Relaxed structures: P-421m AgYTe2(001) on P3221 SiO2(10-11)

2 cells of AgYTe2(001) on 3 of SiO2(10-11), with [110] along [1-10-1]; the film is strained by +2.6% and −4.0% in the plane and +1.0% along its normal. The learned potential PET-MAD placed the film on the substrate, for up to three pairs of terminations. DFT then relaxed up to 6 Å on each side of the interface, with the rest of the substrate held and the rest of the film rigid, and the same atoms of each slab alone.

The interface (20 Ag, 108 O, 54 Si, 40 Te and 20 Y atoms), relaxed in r2SCAN+rVV10:
242
Lattice="-7.311 -6.8404 0 7.311 -6.8404 0 0 0 56" pbc="T T F"
O -4.094 -6.699 7.073
O 0.78 -6.699 7.073
O 5.654 -6.699 7.073
O -1.694 -8.196 7.22
O 3.18 -8.196 7.22
O 0.743 -1.355 7.22
Si -2.732 -6.988 7.684
Si 2.142 -6.988 7.684
Si 7.016 -6.988 7.684
O -3.172 -10.364 7.805
O 1.702 -10.364 7.805
O -0.735 -3.524 7.805
Si -1.994 -9.377 8.263
Si 2.88 -9.377 8.263
Si 0.443 -2.537 8.263
O 0.51 -12.634 8.418
O -1.927 -5.794 8.418
O 2.947 -5.794 8.418
Si 0.67 -11.102 8.811
O -0.741 -10.239 8.828
Si -1.767 -4.262 8.811
Si 3.107 -4.262 8.811
O -3.178 -3.399 8.828
O 1.696 -3.399 8.828
O -2.891 -8.199 9.262
O 1.983 -8.199 9.262
O -0.454 -1.358 9.262
O 1.455 -11.072 10.26
O -0.982 -4.232 10.26
O 3.892 -4.232 10.26
O -3.898 -6.143 10.631
O 0.976 -6.143 10.631
O 5.85 -6.143 10.631
Si -3.702 -7.757 10.652
Si 1.172 -7.757 10.652
Si 6.046 -7.757 10.652
O -5.158 -8.42 10.853
O -0.284 -8.42 10.853
O 4.59 -8.42 10.853
Si -4.792 -4.936 11.27
Si 0.082 -4.936 11.27
Si 4.956 -4.936 11.27
O -1.33 -10.636 11.849
O -2.744 -8.309 11.828
O 2.13 -8.309 11.828
O -3.767 -3.795 11.849
O 1.107 -3.795 11.849
O -0.307 -1.468 11.828
Si -1.305 -9.024 11.976
Si 3.569 -9.024 11.976
Si 1.132 -2.183 11.976
O -5.636 -5.576 12.486
O -0.762 -5.576 12.486
O 4.112 -5.576 12.486
O -0.762 -8.64 13.444
O 4.112 -8.64 13.444
O 1.675 -1.8 13.444
Si 1.132 -12.033 13.954
Si -1.305 -5.192 13.954
Si 3.569 -5.192 13.954
O -0.345 -12.648 14.149
O 1.107 -10.421 14.081
O -2.782 -5.807 14.149
O 2.092 -5.807 14.149
O -1.33 -3.581 14.081
O 3.544 -3.581 14.081
Si -4.701 -9.226 14.626
Si 0.173 -9.226 14.626
Si -2.264 -2.385 14.626
O -5.219 -5.804 15.102
O -0.345 -5.804 15.102
O 4.529 -5.804 15.102
O -3.767 -8.031 15.171
O 1.107 -8.031 15.171
O 5.981 -8.031 15.171
Si -3.742 -6.419 15.297
Si 1.132 -6.419 15.297
Si 6.006 -6.419 15.297
O -0.762 -9.812 15.807
O 4.112 -9.812 15.807
O 1.675 -2.971 15.807
O -0.762 -12.876 16.766
O -3.199 -6.035 16.766
O 1.675 -6.035 16.766
Si -1.305 -9.428 17.275
Si 3.569 -9.428 17.275
Si 1.132 -2.588 17.275
O -6.204 -7.816 17.402
O -1.33 -7.816 17.402
O 3.544 -7.816 17.402
O -2.782 -10.043 17.471
O 2.092 -10.043 17.471
O -0.345 -3.202 17.471
Si 0.173 -13.462 17.947
Si -2.264 -6.621 17.947
Si 2.61 -6.621 17.947
O -0.345 -10.04 18.424
O -2.782 -3.2 18.424
O 2.092 -3.2 18.424
O 1.107 -12.267 18.492
O -1.33 -5.426 18.492
O 3.544 -5.426 18.492
Si 1.132 -10.655 18.619
Si -1.305 -3.814 18.619
Si 3.569 -3.814 18.619
O -3.199 -7.207 19.129
O 1.675 -7.207 19.129
O 6.549 -7.207 19.129
O -3.199 -10.271 20.087
O 1.675 -10.271 20.087
O -0.762 -3.431 20.087
Si -3.709 -6.775 20.598
Si 1.161 -6.835 20.622
Si 5.999 -6.817 20.582
O -1.309 -12.045 20.735
O 4.524 -7.425 20.732
O -3.685 -5.155 20.658
O 1.049 -5.233 20.782
O -0.29 -7.474 20.897
O -5.205 -7.306 20.862
Si -2.244 -10.838 21.246
Si 2.668 -10.838 21.244
Si 0.183 -3.973 21.286
O 1.222 -2.793 21.614
O -2.747 -7.387 21.734
O 2.175 -7.41 21.73
O -0.373 -0.635 21.705
O -1.324 -9.657 21.829
O 3.58 -9.642 21.823
Si 3.643 -8.026 21.947
Si 1.115 -1.211 21.899
Si -1.309 -8.048 22.013
O 4.095 -4.523 22.421
O 1.836 -11.526 22.476
O -0.692 -4.342 22.609
O -5.881 -7.839 23.449
O 4.306 -7.615 23.358
O -0.879 -7.712 23.54
O 1.133 -9.342 23.602
Si 1.242 -10.925 23.847
Si 3.693 -3.907 23.847
O -3.595 -9.142 23.918
Si -1.083 -4.003 24.148
O -0.126 -11.68 24.246
O 2.191 -4.32 24.204
O 1.437 -6.773 24.284
Si 0.464 -8.07 24.38
O -1.156 -2.404 24.361
Si -4.706 -8.106 24.513
O -3.932 -6.686 24.516
O -2.547 -4.569 24.509
Si 5.018 -8.127 24.736
O 4.675 -4.53 24.95
O 2.255 -11.144 25.147
Si 1.417 -5.39 25.11
O -0.085 -4.79 25.167
Si -1.264 -12.09 25.332
Si -3.741 -5.3 25.258
O 5.867 -6.855 25.373
O 3.899 -8.684 25.731
O -5.312 -8.52 25.932
O 0.41 -8.467 25.92
Y 2.204 -9.003 26.903
Te 2.558 -5.916 27.317
Te -0.783 -10.911 27.517
Te -3.637 -6.164 27.62
Te -1.076 -3.252 27.73
Y 1.232 -1.418 27.837
Ag 1.554 -11.697 28.86
Ag -2.109 -8.552 28.91
Ag 0.851 -4.665 29.114
Ag 5.12 -8.268 29.45
Y 4.652 -4.957 29.774
Te 2.633 -9.362 30.039
Y -2.407 -4.691 29.977
Te 2.767 -2.655 30.13
Te -0.15 -13.504 30.293
Te -0.41 -6.866 30.317
Te -1.072 -10.26 32.176
Te -4.01 -6.099 32.244
Te 3.311 -6.147 32.241
Te -1.005 -3.355 32.291
Y 1.146 -8.185 32.621
Y 1.146 -1.344 32.621
Ag 1.142 -11.6 33.552
Ag -2.513 -8.181 33.577
Ag 4.798 -8.181 33.577
Ag 1.141 -4.76 33.552
Y -2.512 -4.763 34.51
Y 4.799 -4.763 34.51
Te 2.618 -9.564 34.907
Te -0.325 -6.803 34.901
Te 6.986 -6.803 34.901
Te 2.618 -2.723 34.907
Te -1.038 -10.225 36.906
Te -3.991 -6.137 36.906
Te 3.32 -6.137 36.906
Te -1.038 -3.385 36.906
Y 1.146 -8.185 37.3
Y 1.146 -1.344 37.3
Ag 1.142 -11.6 38.231
Ag 1.141 -4.76 38.231
Ag -2.513 -8.181 38.256
Ag 4.798 -8.181 38.256
Y -2.512 -4.763 39.19
Y 4.799 -4.763 39.19
Te 2.618 -9.564 39.586
Te -0.325 -6.803 39.58
Te 6.986 -6.803 39.58
Te 2.618 -2.723 39.586
Te -1.038 -10.225 41.585
Te -3.991 -6.137 41.586
Te 3.32 -6.137 41.586
Te -1.038 -3.385 41.585
Y 1.146 -8.185 41.979
Y 1.146 -1.344 41.979
Ag 1.142 -11.6 42.91
Ag -2.513 -8.181 42.935
Ag 4.798 -8.181 42.935
Ag 1.141 -4.76 42.91
Y -2.512 -4.763 43.869
Y 4.799 -4.763 43.869
Te 2.618 -9.564 44.265
Te -0.325 -6.803 44.26
Te 6.986 -6.803 44.26
Te 2.618 -2.723 44.265
Te -0.967 -10.161 46.139
Te -4.058 -6.202 46.141
Te 3.253 -6.202 46.141
Te -0.967 -3.32 46.139
Y 1.146 -8.185 46.807
Y 1.146 -1.345 46.807
Ag 1.142 -11.603 47.648
Ag -2.514 -8.181 47.599
Ag 4.797 -8.181 47.599
Ag 1.142 -4.762 47.648
Y -2.512 -4.761 48.138
Y 4.799 -4.761 48.138
Te 2.741 -9.638 49.001
Te -0.45 -6.731 48.998
Te 6.861 -6.731 48.998
Te 2.741 -2.797 49.001

The strained slab of P-421m AgYTe2(001) alone (20 Ag, 40 Te and 20 Y atoms), relaxed in r2SCAN+rVV10:
80
Lattice="-7.311 -6.8404 0 7.311 -6.8404 0 0 0 34.56" pbc="T T F"
Te -0.958 -10.177 6.49
Te -4.132 -6.237 6.488
Te 3.179 -6.237 6.488
Te -0.958 -3.337 6.49
Y 1.109 -8.206 7.35
Y 1.109 -1.365 7.35
Ag 1.114 -11.625 7.91
Ag -2.541 -8.204 7.861
Ag 4.77 -8.204 7.861
Ag 1.114 -4.785 7.91
Y -2.547 -4.787 8.674
Y 4.764 -4.787 8.674
Te 2.649 -9.639 9.356
Te -0.427 -6.771 9.357
Te 6.884 -6.771 9.357
Te 2.649 -2.799 9.356
Te -1.09 -10.255 11.241
Te -4.007 -6.156 11.241
Te 3.304 -6.156 11.241
Te -1.09 -3.414 11.241
Y 1.11 -8.208 11.659
Y 1.109 -1.368 11.659
Ag 1.105 -11.624 12.591
Ag -2.55 -8.204 12.616
Ag 4.761 -8.204 12.616
Ag 1.105 -4.783 12.591
Y -2.548 -4.787 13.549
Y 4.763 -4.787 13.549
Te 2.582 -9.587 13.945
Te -0.362 -6.827 13.94
Te 6.949 -6.827 13.94
Te 2.582 -2.747 13.945
Te -1.075 -10.249 15.944
Te -4.027 -6.161 15.945
Te 3.284 -6.161 15.945
Te -1.075 -3.408 15.944
Y 1.11 -8.208 16.339
Y 1.109 -1.368 16.339
Ag 1.105 -11.624 17.27
Ag -2.55 -8.204 17.295
Ag 4.761 -8.204 17.295
Ag 1.105 -4.783 17.27
Y -2.548 -4.787 18.228
Y 4.763 -4.787 18.228
Te 2.582 -9.587 18.625
Te -0.362 -6.827 18.619
Te 6.949 -6.827 18.619
Te 2.582 -2.747 18.625
Te -1.075 -10.249 20.623
Te -4.027 -6.161 20.624
Te 3.284 -6.161 20.624
Te -1.075 -3.408 20.623
Y 1.11 -8.208 21.018
Y 1.109 -1.368 21.018
Ag 1.105 -11.624 21.949
Ag 1.105 -4.783 21.949
Ag -2.55 -8.204 21.974
Ag 4.761 -8.204 21.974
Y -2.548 -4.787 22.908
Y 4.763 -4.787 22.908
Te 2.582 -9.587 23.304
Te -0.362 -6.827 23.298
Te 6.949 -6.827 23.298
Te 2.582 -2.747 23.304
Te -1.004 -10.184 25.178
Te -4.095 -6.226 25.179
Te 3.216 -6.226 25.179
Te -1.004 -3.344 25.178
Y 1.11 -8.209 25.845
Y 1.11 -1.369 25.845
Ag -2.55 -8.205 26.638
Ag 4.761 -8.205 26.638
Ag 1.106 -11.626 26.686
Ag 1.106 -4.786 26.686
Y -2.548 -4.785 27.177
Y 4.763 -4.785 27.177
Te 2.705 -9.661 28.039
Te -0.486 -6.755 28.037
Te 6.825 -6.755 28.037
Te 2.705 -2.821 28.039

The interface (20 Ag, 108 O, 54 Si, 40 Te and 20 Y atoms), relaxed in r2SCAN+rVV10:
242
Lattice="-7.311 -6.8404 0 7.311 -6.8404 0 0 0 56" pbc="T T F"
O -0.618 -11.086 6.503
O -3.055 -4.245 6.503
O 1.819 -4.245 6.503
Si -1.241 -10.576 7.796
Si -3.678 -3.736 7.796
Si 1.196 -3.736 7.796
O -1.223 -8.845 7.996
O 3.651 -8.845 7.996
O 1.214 -2.004 7.996
O -2.802 -10.886 8.184
O 2.072 -10.886 8.184
O -0.365 -4.046 8.184
Si -1.845 -7.809 8.959
Si 3.029 -7.809 8.959
Si 0.592 -0.969 8.959
O -6.16 -6.359 9.054
O -1.286 -6.359 9.054
O 3.588 -6.359 9.054
Si 1.095 -11.535 9.245
O -0.416 -11.012 9.192
Si -1.342 -4.695 9.245
Si 3.532 -4.695 9.245
O -2.853 -4.172 9.192
O 2.021 -4.172 9.192
O -3.141 -8.167 9.801
O 1.733 -8.167 9.801
O -0.704 -1.326 9.801
O 1.631 -11.27 10.753
O -0.806 -4.429 10.753
O 4.068 -4.429 10.753
Si -3.751 -7.775 11.275
Si 1.123 -7.775 11.275
Si 5.997 -7.775 11.275
O -5.261 -8.377 11.37
O -0.387 -8.377 11.37
O 4.487 -8.377 11.37
O -3.767 -6.181 11.378
O 1.107 -6.181 11.378
O 5.981 -6.181 11.378
Si -4.716 -4.979 11.904
Si 0.158 -4.979 11.904
Si 5.032 -4.979 11.904
O -1.33 -10.636 12.449
O -2.799 -8.429 12.39
O 2.075 -8.429 12.39
O -3.767 -3.795 12.449
O 1.107 -3.795 12.449
O -0.362 -1.588 12.39
Si -1.305 -9.024 12.576
Si 3.569 -9.024 12.576
Si 1.132 -2.183 12.576
O -5.636 -5.576 13.086
O -0.762 -5.576 13.086
O 4.112 -5.576 13.086
O -0.762 -8.64 14.044
O 4.112 -8.64 14.044
O 1.675 -1.8 14.044
Si 1.132 -12.033 14.554
Si -1.305 -5.192 14.554
Si 3.569 -5.192 14.554
O -0.345 -12.648 14.749
O 1.107 -10.421 14.681
O -2.782 -5.807 14.749
O 2.092 -5.807 14.749
O -1.33 -3.581 14.681
O 3.544 -3.581 14.681
Si -4.701 -9.226 15.226
Si 0.173 -9.226 15.226
Si -2.264 -2.385 15.226
O -5.219 -5.804 15.703
O -0.345 -5.804 15.703
O 4.529 -5.804 15.703
O -3.767 -8.031 15.771
O 1.107 -8.031 15.771
O 5.981 -8.031 15.771
Si -3.742 -6.419 15.898
Si 1.132 -6.419 15.898
Si 6.006 -6.419 15.898
O -0.762 -9.812 16.408
O 4.112 -9.812 16.408
O 1.675 -2.971 16.408
O -0.762 -12.876 17.366
O -3.199 -6.035 17.366
O 1.675 -6.035 17.366
Si -1.305 -9.428 17.876
Si 3.569 -9.428 17.876
Si 1.132 -2.588 17.876
O -6.204 -7.816 18.003
O -1.33 -7.816 18.003
O 3.544 -7.816 18.003
O -2.782 -10.043 18.071
O 2.092 -10.043 18.071
O -0.345 -3.202 18.071
Si 0.173 -13.462 18.547
Si -2.264 -6.621 18.547
Si 2.61 -6.621 18.547
O -0.345 -10.04 19.024
O -2.782 -3.2 19.024
O 2.092 -3.2 19.024
O 1.107 -12.267 19.093
O -1.33 -5.426 19.093
O 3.544 -5.426 19.093
Si 1.132 -10.655 19.219
Si -1.305 -3.814 19.219
Si 3.569 -3.814 19.219
O -3.199 -7.207 19.729
O 1.675 -7.207 19.729
O 6.549 -7.207 19.729
O -3.199 -10.271 20.687
O 1.675 -10.271 20.687
O -0.762 -3.431 20.687
O -5.219 -7.483 21.243
Si -3.772 -6.815 21.173
Si 1.13 -6.827 21.207
Si 6.01 -6.79 21.197
O -3.73 -5.226 21.325
O 1.113 -5.217 21.322
O -1.322 -12.023 21.363
O 4.521 -7.34 21.412
O -0.402 -7.359 21.476
Si 2.68 -10.807 21.848
Si -2.307 -10.862 21.89
Si 0.18 -4.016 21.857
O 3.674 -9.62 22.243
O 2.085 -7.488 22.318
O -0.306 -0.579 22.305
O -1.365 -9.637 22.36
O 1.142 -2.824 22.36
Si 1.147 -1.221 22.44
Si 3.595 -8.035 22.549
O -2.893 -7.456 22.581
Si -1.224 -8.082 22.662
O -0.779 -4.544 23.032
O 3.964 -4.518 23.02
O 1.853 -11.346 23.104
O -5.367 -7.615 23.775
O 4.113 -7.734 24.029
O -0.699 -7.795 24.135
Si -3.829 -7.772 24.18
O -3.36 -9.245 24.495
Si -1.281 -3.989 24.473
Si 3.641 -4.009 24.543
O -0.225 -11.188 24.589
Si 1.34 -10.837 24.564
O 1.487 -9.219 24.624
O -1.079 -2.392 24.553
O -2.835 -4.307 24.692
O 2.128 -4.202 25.042
Si 5.294 -8.018 25.13
O 6.287 -6.754 25.101
O 1.406 -6.637 25.139
Si 0.563 -8.014 25.232
O -3.385 -6.724 25.246
O 4.661 -4.759 25.492
Si -1.102 -12.064 25.636
O -0.421 -4.763 25.591
O 2.186 -11.584 25.722
Si -3.567 -5.201 25.859
Si 1.152 -5.207 25.89
O -0.584 -11.875 27.101
O -2.868 -5.149 27.269
Te 4.343 -8.304 27.423
Te -0.186 -8.47 27.547
O 1.093 -5.252 27.464
Te -6.137 -7.753 28.003
Y -0.945 -5.513 28.185
Te 3.792 -3.933 28.498
Y 6.09 -5.883 28.852
Ag -0.916 -2.282 29.254
Ag -5.048 -5.884 29.695
Ag -1.694 -9.46 30.041
Y 2.197 -8.895 30.326
Y -4.934 -9.035 30.386
Ag 2.736 -5.496 30.507
Te -2.618 -6.905 30.66
Te 0.14 -4.299 30.836
Te 0.355 -11.11 30.948
Te 4.639 -7.43 31.133
Te 0.873 -7.709 32.812
Te -3.572 -3.657 32.812
Te 3.834 -3.613 32.856
Te 0.898 -0.876 32.866
Y -1.323 -5.675 33.238
Y 5.988 -5.675 33.238
Ag -1.318 -9.091 34.169
Ag -4.974 -5.671 34.194
Ag 2.337 -5.671 34.194
Ag -1.318 -2.25 34.169
Y 2.335 -9.094 35.128
Y 2.335 -2.253 35.128
Te 0.149 -11.134 35.518
Te -2.795 -7.054 35.524
Te 4.516 -7.054 35.524
Te 0.148 -4.293 35.518
Te 0.862 -7.715 37.523
Te -3.497 -3.627 37.524
Te 3.814 -3.627 37.524
Te 0.862 -0.875 37.523
Y -1.323 -5.675 37.917
Y 5.988 -5.675 37.917
Ag -1.318 -9.091 38.849
Ag -1.318 -2.25 38.849
Ag -4.974 -5.671 38.873
Ag 2.337 -5.671 38.873
Y 2.335 -9.094 39.807
Y 2.335 -2.253 39.807
Te 0.149 -11.134 40.197
Te -2.795 -7.054 40.203
Te 4.516 -7.054 40.203
Te 0.148 -4.293 40.197
Te 0.862 -7.715 42.202
Te -3.497 -3.627 42.203
Te 3.814 -3.627 42.203
Te 0.862 -0.875 42.202
Y -1.323 -5.675 42.597
Y 5.988 -5.675 42.597
Ag -1.318 -9.091 43.528
Ag -1.318 -2.25 43.528
Ag -4.974 -5.671 43.553
Ag 2.337 -5.671 43.553
Y 2.335 -9.094 44.486
Y 2.335 -2.253 44.486
Te 0.149 -11.134 44.877
Te -2.795 -7.054 44.883
Te 4.516 -7.054 44.883
Te 0.148 -4.293 44.877
Te 0.791 -7.651 46.757
Te -3.43 -3.693 46.758
Te 3.881 -3.693 46.758
Te 0.791 -0.811 46.757
Y -1.323 -5.676 47.424
Y 5.988 -5.676 47.424
Ag -4.974 -5.671 48.217
Ag 2.337 -5.671 48.217
Ag -1.319 -9.093 48.265
Ag -1.319 -2.253 48.265
Y 2.335 -9.092 48.756
Y 2.335 -2.252 48.756
Te 0.273 -11.062 49.615
Te -2.918 -7.128 49.618
Te 4.393 -7.128 49.618
Te 0.273 -4.222 49.615
